Relaxed point defects in ZnCdP4 (P21/c)

Each is one defect in a periodic cell, named by the atoms that it adds and removes. Nearby atoms may have rearranged, and its site needn't be the most stable one. Unless it was free, the lattice is the bulk crystal's, which may come from another functional.

One Cd vacancy (Cd7P32Zn8, charge -2), loosely relaxed in r2SCAN:
47
Lattice="1.6381 7.3436 -7.6103 -1.6381 7.3436 7.6103 7.5579 0 7.6022" pbc="T T T"
Zn 1.668 5.521 -4.626
P 1.734 9.198 -4.607
P 3.027 7.444 -4.277
P 3.686 7.734 -2.222
Cd 5.968 6.698 -1.764
P 0.894 1.754 -0.793
Zn 0.825 5.521 -0.826
P 0.854 9.138 -0.8
Zn 0.864 12.951 -0.836
P 2.218 7.428 -0.613
P 2.132 3.567 -0.412
P 2.121 10.921 -0.449
P 6.959 7.254 0.603
P 2.923 3.102 1.575
P 2.909 10.608 1.583
Cd 3.241 8.018 1.708
Cd 5.055 4.335 2.064
Cd 5.084 11.875 2.079
P 5.485 6.908 2.194
Zn 0.017 5.434 2.971
P 0.054 9.241 2.989
P 1.469 3.578 3.138
P 1.43 10.939 3.174
P 1.288 7.446 3.35
P 6.252 7.225 4.231
P 6.13 3.744 4.419
P 6.135 11.096 4.401
P 7.503 5.445 4.594
Zn 7.58 9.216 4.595
P 2.047 7.744 5.397
Cd 2.428 2.956 5.482
Cd 2.415 10.308 5.534
Cd 4.3 6.685 5.925
P 4.661 4.079 6.019
P 4.662 11.435 5.999
P 0.677 7.441 7.063
P 5.432 11.126 8.039
P 5.42 3.769 8.065
P 5.303 7.246 8.263
Zn 6.759 1.798 8.438
P 6.686 5.546 8.402
Zn 6.706 9.135 8.423
P 6.7 12.899 8.395
P 3.733 7.081 9.79
P 4.641 7.229 11.787
P 5.877 5.446 12.207
Zn 5.927 9.198 12.257

One Zn vacancy (Cd8P32Zn7, charge -2), loosely relaxed in r2SCAN:
47
Lattice="1.6381 7.3436 -7.6103 -1.6381 7.3436 7.6103 7.5579 0 7.6022" pbc="T T T"
Zn 1.641 5.485 -4.64
P 1.725 9.293 -4.614
P 2.933 7.473 -4.243
P 3.722 7.784 -2.217
Cd 5.974 6.681 -1.744
Zn 0.807 12.886 -0.921
P 0.87 1.784 -0.798
Zn 0.763 5.543 -0.768
P 0.868 9.133 -0.806
P 2.237 7.427 -0.632
P 2.123 3.574 -0.435
P 2.125 10.918 -0.447
P 6.959 7.262 0.614
P 2.889 3.231 1.607
P 2.911 10.602 1.585
Cd 3.165 7.981 1.772
Cd 5.116 4.35 2.077
Cd 5.165 11.684 2.089
P 5.472 6.923 2.197
P 0.092 9.226 3.008
P 1.373 3.722 3.115
P 1.438 10.958 3.169
P 1.23 7.38 3.395
P 6.263 7.234 4.225
P 6.137 3.744 4.412
P 6.131 11.119 4.452
P 7.506 5.451 4.609
Zn 7.564 9.243 4.601
Cd 2.388 3.042 5.396
P 2.084 7.803 5.377
Cd 2.415 10.351 5.527
Cd 4.301 6.663 5.907
P 4.655 4.069 5.993
P 4.645 11.434 6.035
P 0.611 7.424 6.972
P 5.46 3.792 8.029
P 5.447 11.116 8.055
P 5.36 7.203 8.224
Zn 6.731 1.817 8.444
Zn 6.737 9.118 8.446
P 6.705 12.912 8.381
P 6.724 5.518 8.544
Cd 1.617 8.002 9.31
P 3.855 6.917 9.806
P 4.672 7.183 11.836
P 5.941 5.402 12.094
Zn 5.934 9.199 12.221

One P vacancy (Cd8P31Zn8, charge +1), loosely relaxed in r2SCAN:
47
Lattice="1.6381 7.3436 -7.6103 -1.6381 7.3436 7.6103 7.5579 0 7.6022" pbc="T T T"
P 1.786 9.3 -4.668
Zn 1.586 5.453 -4.633
P 2.892 7.434 -4.232
P 3.716 7.778 -2.226
Cd 5.942 6.658 -1.742
Zn 0.858 5.491 -0.816
P 0.886 9.159 -0.844
Zn 0.809 12.893 -0.843
P 0.935 1.93 -0.717
P 2.237 7.439 -0.65
P 2.117 10.94 -0.459
P 2.162 3.595 -0.212
P 6.93 7.256 0.601
P 2.881 10.607 1.593
Cd 3.21 8.019 1.708
Cd 5.318 4.336 2.138
Cd 5.098 11.749 2.085
P 5.453 6.918 2.198
P 1.55 3.554 2.972
Zn 0.056 5.384 2.979
P 0.055 9.214 3.011
P 1.385 10.938 3.178
P 1.293 7.432 3.401
P 6.245 7.23 4.233
P 6.131 11.098 4.39
P 6.109 3.726 4.484
P 7.48 5.438 4.617
Zn 7.54 9.209 4.575
Cd 2.393 3.016 5.418
P 2.068 7.797 5.423
Cd 2.352 10.379 5.591
Cd 4.29 6.678 5.901
P 4.621 4.098 6.034
P 4.652 11.424 5.972
P 0.553 7.464 6.969
P 5.443 11.099 7.987
P 5.41 3.802 8.061
P 5.337 7.267 8.221
Zn 6.669 1.817 8.415
P 6.7 5.563 8.404
Zn 6.743 9.145 8.41
P 6.672 12.902 8.392
Cd 1.533 7.678 9.318
P 3.881 6.986 9.824
P 4.65 7.227 11.858
P 5.888 5.434 12.193
Zn 5.92 9.214 12.262

One P vacancy (Cd8P31Zn8, charge -1), relaxed in r2SCAN:
47
Lattice="1.6381 7.3436 -7.6103 -1.6381 7.3436 7.6103 7.5579 0 7.6022" pbc="T T T"
Zn 1.663 5.415 -4.597
P 2.546 7.513 -4.082
P 3.68 7.684 -2.22
Cd 6.008 6.695 -1.655
Zn 0.814 5.55 -0.828
P 0.914 9.101 -0.847
Zn 0.831 12.891 -0.842
P 0.884 1.83 -0.746
P 2.176 3.592 -0.467
P 2.278 7.412 -0.549
P 2.133 10.915 -0.47
P 7.106 7.384 0.718
P 2.793 3.295 1.621
P 2.914 10.607 1.57
Cd 3.302 8.033 1.761
Cd 5.088 4.36 2.064
Cd 5.151 11.71 2.134
P 5.547 6.922 2.208
P 1.006 3.471 2.872
Zn 0.001 5.54 2.916
P 0.065 9.224 2.989
P 1.445 10.916 3.164
P 1.314 7.459 3.379
P 6.301 7.183 4.248
P 6.078 3.701 4.419
Zn 8.083 8.835 4.401
P 6.306 11.002 4.379
P 7.483 5.362 4.6
Cd 2.247 2.946 5.253
P 2.065 7.776 5.42
Cd 2.492 10.344 5.501
Cd 4.287 6.615 5.866
P 4.766 11.402 5.94
P 4.581 4.012 5.984
P 0.595 7.44 7.02
P 5.416 3.83 8.043
P 5.446 11.164 8.019
P 5.197 7.336 8.207
P 6.606 5.673 8.36
Zn 6.713 9.172 8.39
P 6.733 12.917 8.428
Zn 7.016 2.121 8.759
Cd 1.361 8.041 9.492
P 3.745 6.961 9.847
P 4.622 7.222 11.847
P 5.902 5.458 12.183
Zn 5.91 9.203 12.255

One P vacancy (Cd8P31Zn8, charge -3), relaxed in r2SCAN:
47
Lattice="1.6381 7.3436 -7.6103 -1.6381 7.3436 7.6103 7.5579 0 7.6022" pbc="T T T"
Zn 1.649 5.58 -4.614
P 1.526 9.267 -4.601
P 2.893 7.607 -4.242
P 3.71 8.007 -2.216
Cd 5.871 6.724 -1.754
Zn 0.793 12.944 -0.897
P 0.849 1.804 -0.828
Zn 0.764 5.568 -0.836
P 0.817 9.149 -0.797
P 2.228 7.475 -0.669
P 2.114 3.605 -0.629
P 2.049 10.948 -0.41
P 6.908 7.255 0.592
P 2.797 3.522 1.437
P 2.866 10.627 1.591
Cd 3.139 7.997 1.737
Cd 5.084 4.341 2.044
Cd 5.142 11.697 2.086
P 5.424 6.928 2.188
Zn 1.143 3.991 3.039
P 0.095 9.233 3.043
P 1.414 10.995 3.179
P 1.259 7.391 3.424
P 6.153 7.226 4.242
P 6.09 3.756 4.418
P 6.091 11.132 4.468
P 7.442 5.487 4.589
Zn 7.451 9.195 4.62
Cd 2.212 3.44 5.294
P 2.109 7.808 5.414
Cd 2.446 10.339 5.465
Cd 4.282 6.579 5.974
P 4.636 4.013 6.051
P 4.626 11.466 6.059
P 0.619 7.478 7.007
P 5.487 3.747 8.072
P 5.456 11.125 8.069
P 5.432 7.142 8.308
Zn 6.719 1.761 8.438
P 6.687 12.946 8.394
Zn 6.741 9.109 8.483
P 6.826 5.412 8.584
Cd 1.594 8.303 9.349
P 3.824 6.943 9.796
P 4.62 7.188 11.838
P 5.918 5.413 12.108
Zn 5.882 9.202 12.206

One P vacancy (Cd8P31Zn8, charge -2, atomic moments summing to 0.5 μB), loosely relaxed in r2SCAN:
47
Lattice="1.6381 7.3436 -7.6103 -1.6381 7.3436 7.6103 7.5579 0 7.6022" pbc="T T T"
Zn 1.641 5.554 -4.63
P 1.515 9.273 -4.568
P 2.884 7.592 -4.264
P 3.697 7.921 -2.236
Cd 5.917 6.719 -1.764
Zn 0.795 12.969 -0.892
P 0.865 1.835 -0.785
Zn 0.776 5.57 -0.843
P 0.818 9.155 -0.796
P 2.227 7.479 -0.654
P 2.131 3.627 -0.555
P 2.041 10.96 -0.434
P 6.918 7.262 0.595
P 2.816 3.533 1.524
P 2.87 10.628 1.574
Cd 3.157 8.009 1.75
Cd 5.121 4.358 2.034
Cd 5.122 11.721 2.093
P 5.435 6.936 2.188
Zn 0.98 4.015 2.92
P 0.09 9.23 3.044
P 1.413 10.982 3.172
P 1.273 7.403 3.434
P 6.157 7.215 4.243
P 6.103 3.753 4.404
P 6.105 11.128 4.453
P 7.456 5.482 4.586
Zn 7.424 9.18 4.639
Cd 2.222 3.244 5.34
P 2.109 7.827 5.425
Cd 2.443 10.366 5.482
P 4.619 4.047 5.993
Cd 4.288 6.622 5.979
P 4.642 11.47 6.042
P 0.624 7.494 7.02
P 5.424 3.744 8.029
P 5.462 11.123 8.052
P 5.431 7.145 8.314
Zn 6.698 1.791 8.441
P 6.687 12.942 8.387
P 6.796 5.386 8.531
Zn 6.737 9.11 8.486
Cd 1.602 8.292 9.356
P 3.834 6.957 9.813
P 4.665 7.194 11.84
P 5.945 5.403 12.115
Zn 5.906 9.214 12.237

One interstitial Cd atom (Cd9P32Zn8, charge +2), loosely relaxed in r2SCAN:
49
Lattice="1.6381 7.3436 -7.6103 -1.6381 7.3436 7.6103 7.5579 0 7.6022" pbc="T T T"
Zn 1.633 5.461 -4.646
P 1.676 9.183 -4.629
P 2.953 7.433 -4.263
P 3.756 7.755 -2.24
Cd 5.974 6.644 -1.757
Zn 0.799 5.53 -0.895
Zn 0.822 12.887 -0.858
P 0.858 1.74 -0.831
P 0.889 9.13 -0.794
P 2.275 7.435 -0.658
P 2.089 3.531 -0.517
P 2.123 10.934 -0.51
P 6.977 7.218 0.576
P 2.873 10.85 1.546
P 2.862 3.29 1.559
Cd 2.65 5.905 1.586
Cd 3.647 8.523 1.684
Cd 5.273 4.197 2.09
Cd 5.213 11.728 2.079
P 5.513 6.873 2.175
P 0.102 9.226 2.945
Zn -0.083 5.421 2.997
P 1.372 3.547 3.192
P 1.425 10.945 3.179
P 1.295 7.419 3.369
P 6.251 7.221 4.217
P 6.167 3.712 4.428
P 6.131 11.068 4.421
P 7.494 5.449 4.563
Zn 7.566 9.197 4.623
P 2.108 7.745 5.379
Cd 2.462 2.967 5.506
Cd 2.452 10.301 5.495
Cd 4.326 6.634 5.885
P 4.682 4.061 5.996
P 4.654 11.414 5.992
P 0.619 7.412 6.959
P 5.464 3.744 8.017
P 5.479 11.083 7.994
P 5.352 7.243 8.195
Zn 6.732 1.765 8.408
P 6.715 5.536 8.386
Zn 6.746 9.115 8.406
P 6.714 12.873 8.387
Cd 1.617 7.896 9.292
P 3.887 6.936 9.785
P 4.63 7.238 11.819
P 5.834 5.443 12.216
Zn 5.965 9.177 12.195

One interstitial Cd atom (Cd9P32Zn8, charge -2), relaxed in r2SCAN:
49
Lattice="1.6381 7.3436 -7.6103 -1.6381 7.3436 7.6103 7.5579 0 7.6022" pbc="T T T"
Zn 1.599 5.531 -4.576
P 1.788 9.302 -4.379
P 3.065 7.521 -4.029
P 3.717 7.833 -1.934
Cd 5.919 6.678 -1.705
P 0.999 1.908 -1.046
P 2.229 3.685 -0.86
Zn 0.826 5.58 -0.886
Zn 0.782 12.944 -0.918
P 0.814 9.23 -0.801
P 2.146 7.519 -0.485
P 2.092 11.014 -0.523
P 6.925 7.181 0.615
Zn 1.089 14.381 1.24
P 2.553 3.58 1.528
P 2.775 10.78 1.572
Cd 3.293 8.255 1.697
Cd 4.888 4.335 2.072
Cd 5.028 11.8 2.052
P 5.409 6.926 2.166
P 0.023 9.315 2.928
Zn 0.021 5.508 3.015
P 1.302 7.537 3.201
P 1.357 11.012 3.243
P 1.411 3.686 3.547
P 6.184 7.337 4.168
P 6.108 3.853 4.395
P 6.155 11.186 4.357
P 7.436 5.593 4.58
Zn 7.528 9.272 4.631
P 2.144 7.791 5.175
Cd 2.534 10.304 5.336
Cd 2.48 3.003 5.714
Cd 4.323 6.75 5.862
P 4.651 11.467 5.906
P 4.655 4.2 5.998
P 0.71 7.526 6.833
P 5.368 3.898 8.037
P 5.247 11.069 7.99
P 5.349 7.299 8.212
Cd 6.859 1.879 8.449
P 6.714 5.581 8.412
Zn 6.678 9.233 8.39
P 6.606 12.779 8.401
Cd 1.752 8.545 9.271
P 3.784 7.023 9.736
P 4.511 7.341 11.784
Zn 5.874 9.289 12.115
P 5.808 5.606 12.152

One interstitial Cd atom (Cd9P32Zn8, charge -4), relaxed in r2SCAN:
49
Lattice="1.6381 7.3436 -7.6103 -1.6381 7.3436 7.6103 7.5579 0 7.6022" pbc="T T T"
Zn 1.552 5.449 -4.632
P 1.553 9.216 -4.587
P 2.868 7.47 -4.329
P 3.644 7.79 -2.305
Cd 5.807 6.576 -1.713
Zn 0.789 12.846 -0.85
P 0.799 1.722 -0.816
P 2.146 3.474 -0.771
Zn 0.801 5.525 -0.776
P 0.78 9.156 -0.823
P 2.17 7.471 -0.733
P 2.081 10.888 -0.406
P 3.859 2.819 0.516
P 6.954 7.278 0.507
Cd 2.435 4.909 1.605
P 2.821 10.45 1.611
Cd 3.128 7.71 1.689
Cd 4.992 11.74 2.049
Cd 5.189 4.449 2.071
P 5.55 7.017 2.226
Zn -0.189 5.476 3.028
P -0.088 9.273 3.016
P 1.376 10.903 3.174
P 1.153 3.601 3.403
P 1.123 7.46 3.367
P 6.108 11.142 4.329
P 6.073 3.767 4.381
P 6.179 7.22 4.372
Zn 7.446 9.212 4.633
P 7.451 5.453 4.653
P 1.946 7.617 5.373
Cd 2.605 10.088 5.353
Cd 2.343 3.017 5.541
Cd 4.204 6.561 5.916
P 4.676 11.406 5.945
P 4.612 4.034 6.018
P 0.523 7.353 7.026
P 5.481 11.152 8.041
P 5.361 3.77 8.107
P 5.234 7.264 8.172
Zn 6.696 1.835 8.433
P 6.609 5.562 8.411
Zn 6.67 9.135 8.432
P 6.696 12.937 8.373
Cd 1.532 8.092 9.353
P 3.768 6.933 9.836
P 4.455 7.243 11.918
P 5.754 5.52 12.244
Zn 5.79 9.195 12.253

One interstitial Cd atom (Cd9P32Zn8, charge -3, atomic moments summing to 0.4 μB), relaxed in r2SCAN:
49
Lattice="1.6381 7.3436 -7.6103 -1.6381 7.3436 7.6103 7.5579 0 7.6022" pbc="T T T"
Zn 1.575 5.462 -4.629
P 1.574 9.241 -4.587
P 2.865 7.477 -4.301
P 3.639 7.786 -2.279
Cd 5.818 6.61 -1.693
Zn 0.788 12.842 -0.863
P 0.792 1.712 -0.819
Zn 0.796 5.525 -0.79
P 0.773 9.162 -0.834
P 2.128 3.472 -0.748
P 2.151 7.471 -0.729
P 2.078 10.886 -0.411
P 3.824 2.783 0.535
P 6.954 7.275 0.549
Cd 2.449 4.914 1.612
P 2.82 10.465 1.607
Cd 3.13 7.75 1.678
Cd 5.181 4.392 2.07
Cd 5.012 11.697 2.053
P 5.52 6.966 2.214
Zn -0.178 5.478 3.031
P -0.068 9.271 3.02
P 1.387 10.914 3.18
P 1.176 3.618 3.426
P 1.132 7.461 3.366
P 6.197 7.224 4.332
P 6.071 3.756 4.399
P 6.092 11.137 4.357
P 7.454 5.444 4.639
Zn 7.453 9.225 4.617
P 1.954 7.644 5.362
Cd 2.581 10.123 5.382
Cd 2.355 3.001 5.559
Cd 4.217 6.604 5.892
P 4.609 4.056 6.012
P 4.665 11.423 5.969
P 0.519 7.354 6.99
P 5.483 11.153 8.028
P 5.374 3.776 8.073
P 5.218 7.269 8.196
Zn 6.702 1.83 8.437
P 6.615 5.57 8.408
Zn 6.672 9.137 8.432
P 6.704 12.932 8.378
Cd 1.512 8.04 9.345
P 3.748 6.904 9.821
P 4.448 7.243 11.878
P 5.746 5.518 12.23
Zn 5.798 9.181 12.246

One interstitial Zn atom (Cd8P32Zn9, charge -2), loosely relaxed in r2SCAN:
49
Lattice="1.6381 7.3436 -7.6103 -1.6381 7.3436 7.6103 7.5579 0 7.6022" pbc="T T T"
Zn 1.678 5.425 -4.624
P 1.683 9.217 -4.49
P 2.909 7.423 -4.15
P 3.715 7.687 -2.136
Cd 5.982 6.666 -1.679
P 1.969 3.54 -1.533
Zn 0.736 5.693 -1.083
P 0.817 1.748 -0.958
Zn 0.852 12.912 -0.866
P 0.799 9.111 -0.789
P 2.187 7.427 -0.606
P 2.074 10.886 -0.432
Zn 1.431 4.088 0.633
P 7.015 7.306 0.632
P 2.845 10.601 1.592
Cd 3.196 8.046 1.709
Cd 5.16 11.637 2.044
P 2.881 3.255 2.091
Cd 5.148 4.324 2.088
P 5.439 6.934 2.118
P 0.05 9.182 3.016
Zn 0.02 5.401 3.068
P 1.441 10.881 3.273
P 1.288 7.402 3.376
P 1.376 3.54 3.638
P 6.134 7.254 4.158
P 6.093 3.749 4.451
P 7.396 5.507 4.468
P 6.12 11.102 4.462
Zn 7.48 9.188 4.639
P 2.125 7.588 5.385
Cd 2.671 10.052 5.616
Cd 2.51 2.865 5.804
P 4.714 4.063 6.128
Cd 4.461 6.646 6.119
P 4.696 11.445 6.086
P 0.609 7.452 6.958
P 5.575 3.734 8.128
P 5.527 11.164 8.108
P 4.55 8.103 8.168
P 6.974 5.412 8.428
P 6.751 12.946 8.402
Zn 6.867 1.803 8.473
Zn 6.669 9.022 8.464
Cd 1.53 8.091 9.347
P 3.696 6.852 9.752
P 4.491 7.202 11.749
Zn 5.793 9.138 12.124
P 5.815 5.489 12.2

One interstitial Zn atom (Cd8P32Zn9, charge -1, atomic moments summing to 0.5 μB), loosely relaxed in r2SCAN:
49
Lattice="1.6381 7.3436 -7.6103 -1.6381 7.3436 7.6103 7.5579 0 7.6022" pbc="T T T"
Zn 1.643 5.462 -4.58
P 1.713 9.241 -4.492
P 2.938 7.438 -4.169
P 3.702 7.684 -2.126
Cd 5.975 6.674 -1.675
P 1.893 3.578 -1.579
P 0.79 1.753 -0.958
Zn 0.72 5.66 -0.949
P 0.821 9.134 -0.794
Zn 0.836 12.919 -0.828
P 2.18 7.424 -0.584
P 2.089 10.911 -0.434
Zn 1.277 3.759 0.628
P 7.03 7.301 0.626
P 2.832 10.608 1.587
Cd 3.207 8.051 1.711
P 2.928 3.277 2.043
Cd 5.13 4.417 2.116
P 5.462 6.982 2.124
Cd 5.088 11.64 2.085
P 0.054 9.212 3.013
Zn 0.024 5.423 3.069
P 1.427 10.917 3.238
P 1.293 7.432 3.378
P 1.417 3.563 3.588
P 6.142 7.292 4.168
P 6.104 3.789 4.444
P 7.405 5.549 4.544
P 6.135 11.115 4.453
Zn 7.505 9.206 4.641
P 2.076 7.705 5.415
Cd 2.612 10.196 5.517
Cd 2.483 2.86 5.77
Cd 4.312 6.656 5.935
P 4.659 4.085 6.073
P 4.695 11.446 6.064
P 0.593 7.482 7.003
P 5.433 3.759 8.089
P 5.458 11.129 8.099
P 5.301 7.237 8.244
P 6.73 12.907 8.438
Zn 6.835 1.874 8.49
P 6.788 5.465 8.453
Zn 6.717 9.12 8.457
Cd 1.587 8.107 9.37
P 3.773 6.853 9.752
P 4.512 7.219 11.766
Zn 5.792 9.183 12.106
P 5.823 5.502 12.221

One interstitial P atom (Cd8P33Zn8, charge +1), loosely relaxed in r2SCAN:
49
Lattice="1.6381 7.3436 -7.6103 -1.6381 7.3436 7.6103 7.5579 0 7.6022" pbc="T T T"
P 1.506 9.265 -4.706
Zn 1.687 5.413 -4.495
P 2.782 7.518 -4.325
Cd 5.887 7.37 -2.459
P 3.521 7.986 -2.371
P 0.853 1.754 -0.796
Zn 0.862 5.528 -0.782
P 0.882 9.145 -0.781
Zn 0.842 12.873 -0.778
P 2.263 7.451 -0.676
P 5.484 5.854 -0.543
P 2.11 3.537 -0.428
P 2.128 10.918 -0.39
P 6.965 6.926 0.736
P 2.837 3.243 1.613
P 2.951 10.582 1.618
Cd 3.299 7.986 1.683
Cd 5.122 11.757 2.116
Cd 5.079 4.275 2.177
P 5.48 6.823 2.36
Zn -0.04 5.491 2.998
P 1.306 3.582 3.117
P 0.169 9.213 3.055
P 1.529 10.915 3.246
P 1.359 7.413 3.404
P 6.266 7.259 4.333
P 6.153 3.756 4.484
P 6.047 11.224 4.551
P 7.506 5.465 4.675
Zn 7.497 9.303 4.667
P 2.094 7.719 5.448
Cd 2.334 3.154 5.457
Cd 2.447 10.278 5.602
Cd 4.306 6.618 5.893
P 4.636 4.051 6.02
P 4.704 11.341 6.363
P 0.593 7.41 7.013
P 5.375 3.715 8.051
P 5.392 7.197 8.151
Zn 6.617 1.716 8.321
P 5.564 10.894 8.32
P 6.694 5.471 8.413
Zn 6.88 8.978 8.511
P 6.803 12.674 8.531
Cd 1.576 8.022 9.325
P 3.899 6.965 9.717
P 4.768 7.353 11.671
Zn 6.022 9.309 12.233
P 5.838 5.51 12.277

One interstitial P atom (Cd8P33Zn8, charge +3), loosely relaxed in r2SCAN:
49
Lattice="1.6381 7.3436 -7.6103 -1.6381 7.3436 7.6103 7.5579 0 7.6022" pbc="T T T"
Zn 1.654 5.417 -4.637
P 1.724 8.971 -4.596
P 3.068 7.31 -4.241
P 3.729 7.772 -2.223
Cd 5.935 6.642 -1.686
Zn 0.898 5.512 -0.921
P 0.853 1.79 -0.831
P 0.866 9.105 -0.818
Zn 0.889 12.892 -0.742
P 2.242 7.416 -0.649
P 2.117 3.551 -0.51
P 2.108 10.897 -0.46
P 6.99 7.211 0.605
P 2.87 3.293 1.516
Cd 3.34 8.059 1.627
P 2.901 10.598 1.559
Cd 5.127 4.357 1.996
Cd 5.12 11.668 2.047
P 5.496 6.894 2.161
P 0.11 9.253 3.018
P 1.331 3.501 3.063
P 1.466 10.947 3.168
P 1.493 7.594 3.448
Zn 0.14 5.848 3.662
P 6.262 7.222 4.184
P 6.154 3.747 4.282
P 6.127 11.059 4.423
P 7.496 5.453 4.559
Zn 7.55 9.156 4.623
Cd 2.377 2.977 5.539
P 2.167 7.863 5.514
Cd 2.461 10.407 5.51
P 4.588 4.112 5.753
Cd 4.376 6.701 5.898
P 4.682 11.422 6.024
P 0.612 7.459 6.995
P 5.267 3.665 7.763
P 5.462 11.061 8.031
P 6.638 5.353 8.185
P 5.416 7.184 8.301
Zn 6.714 1.761 8.389
P 6.702 12.841 8.411
Zn 6.791 9.11 8.453
Cd 1.661 8.044 9.283
P 3.857 6.869 9.782
P 6.807 4.052 9.962
P 4.567 7.296 11.807
Zn 5.933 9.241 12.208
P 5.685 5.52 12.359

One interstitial P atom (Cd8P33Zn8, charge -1), loosely relaxed in r2SCAN:
49
Lattice="1.6381 7.3436 -7.6103 -1.6381 7.3436 7.6103 7.5579 0 7.6022" pbc="T T T"
P 2.53 7.415 -5.146
Zn 1.435 5.361 -4.727
P 1.605 9.312 -4.702
P 4.084 6.829 -3.722
P 3.879 7.888 -1.903
Cd 6.111 6.743 -1.652
Zn 0.824 5.56 -0.86
P 0.848 1.812 -0.837
P 0.856 9.138 -0.828
Zn 0.804 12.913 -0.843
P 2.109 3.594 -0.512
P 2.205 7.44 -0.53
P 2.088 10.942 -0.464
P 7.024 7.247 0.66
P 2.88 3.345 1.529
P 2.857 10.653 1.573
Cd 3.229 8.078 1.73
Cd 5.126 4.395 2.044
Cd 5.068 11.787 2.056
P 5.482 6.958 2.174
Zn -0.003 5.469 2.916
P 0.003 9.252 2.908
P 1.421 3.601 3.129
P 1.349 10.958 3.13
P 1.257 7.474 3.294
P 6.227 7.275 4.21
P 6.104 3.782 4.392
P 6.125 11.111 4.353
P 7.459 5.492 4.589
Zn 7.567 9.231 4.602
P 2.004 7.785 5.33
Cd 2.386 10.344 5.411
Cd 2.374 3.053 5.484
Cd 4.259 6.746 5.847
P 4.599 4.166 5.938
P 4.595 11.468 5.874
P 0.599 7.46 6.989
P 5.312 11.074 7.902
P 5.337 3.816 7.956
P 5.35 7.257 8.165
Zn 6.654 1.902 8.348
P 6.676 5.533 8.341
Zn 6.688 9.17 8.346
P 6.603 12.769 8.32
Cd 1.73 8.201 9.287
P 3.893 6.974 9.764
P 4.687 7.259 11.793
P 5.887 5.457 12.169
Zn 5.936 9.254 12.19

One interstitial P atom (Cd8P33Zn8, charge -3), relaxed in r2SCAN:
49
Lattice="1.6381 7.3436 -7.6103 -1.6381 7.3436 7.6103 7.5579 0 7.6022" pbc="T T T"
P 1.682 9.196 -4.659
Zn 1.693 5.465 -4.598
P 2.976 7.466 -4.258
P 3.744 7.923 -2.288
Cd 6.067 6.935 -1.753
P 0.895 9.216 -0.898
Zn 0.75 12.88 -0.865
P 0.857 1.757 -0.815
Zn 0.923 5.57 -0.771
P 2.261 7.55 -0.703
P 2.115 10.973 -0.428
P 2.616 3.995 -0.341
P 4.23 5.419 -0.122
P 6.943 7.253 0.716
Cd 3.309 7.987 1.649
P 2.95 10.606 1.564
P 2.921 3.178 1.702
Cd 5.238 11.608 2.087
Cd 5.126 4.309 2.274
P 5.505 6.89 2.37
Zn -0.014 5.455 2.981
P 0.096 9.189 2.953
P 1.375 3.558 3.159
P 1.47 10.89 3.152
P 1.344 7.407 3.324
P 6.368 7.267 4.345
P 6.096 11.035 4.364
P 6.241 3.723 4.482
Zn 7.579 9.3 4.541
P 7.587 5.446 4.675
P 2.075 7.661 5.386
Cd 2.397 3.124 5.478
Cd 2.476 10.164 5.463
Cd 4.365 6.658 5.889
P 4.714 4.065 5.985
P 4.205 11.741 6.447
P 0.533 7.382 6.95
P 5.479 3.739 8.003
P 5.357 7.241 8.216
P 5.432 11.107 8.218
Zn 6.775 1.743 8.377
P 6.72 5.531 8.389
Zn 6.781 9.156 8.364
P 6.696 12.896 8.451
Cd 1.593 7.962 9.237
P 3.837 6.869 9.748
P 4.674 7.214 11.75
P 5.832 5.364 12.167
Zn 5.989 9.14 12.257

One interstitial P atom (Cd8P33Zn8, charge +2, atomic moments summing to 0.6 μB), loosely relaxed in r2SCAN:
49
Lattice="1.6381 7.3436 -7.6103 -1.6381 7.3436 7.6103 7.5579 0 7.6022" pbc="T T T"
Zn 1.669 5.416 -4.602
P 1.73 8.955 -4.641
P 3.077 7.31 -4.22
P 3.735 7.777 -2.197
Cd 5.905 6.609 -1.677
Zn 0.929 5.515 -0.938
P 0.854 1.783 -0.831
P 0.865 9.117 -0.818
Zn 0.881 12.902 -0.655
P 2.244 7.428 -0.63
P 2.132 3.54 -0.525
P 2.113 10.904 -0.447
P 6.976 7.191 0.6
P 2.885 3.274 1.499
P 2.922 10.596 1.57
Cd 3.32 8.047 1.651
Cd 5.122 4.368 1.998
Cd 5.182 11.641 2.048
P 5.493 6.907 2.17
P 1.308 3.485 3.002
P 0.109 9.246 3.019
P 1.475 10.934 3.174
P 1.464 7.563 3.447
Zn 0.023 5.874 3.666
P 6.271 7.244 4.188
P 6.149 3.755 4.277
P 6.173 11.098 4.44
P 7.494 5.46 4.562
Zn 7.592 9.186 4.602
Cd 2.334 2.998 5.479
P 2.154 7.842 5.504
Cd 2.479 10.377 5.505
P 4.553 4.121 5.714
Cd 4.378 6.715 5.88
P 4.694 11.399 6.027
P 0.618 7.463 7.012
P 5.263 3.655 7.705
P 5.456 11.052 8.047
P 6.645 5.334 8.103
P 5.431 7.171 8.271
Zn 6.697 1.752 8.37
Zn 6.791 9.103 8.452
P 6.687 12.837 8.466
Cd 1.682 8.018 9.306
P 3.895 6.848 9.786
P 6.839 4.147 9.909
P 4.533 7.309 11.834
Zn 5.923 9.236 12.208
P 5.673 5.571 12.49
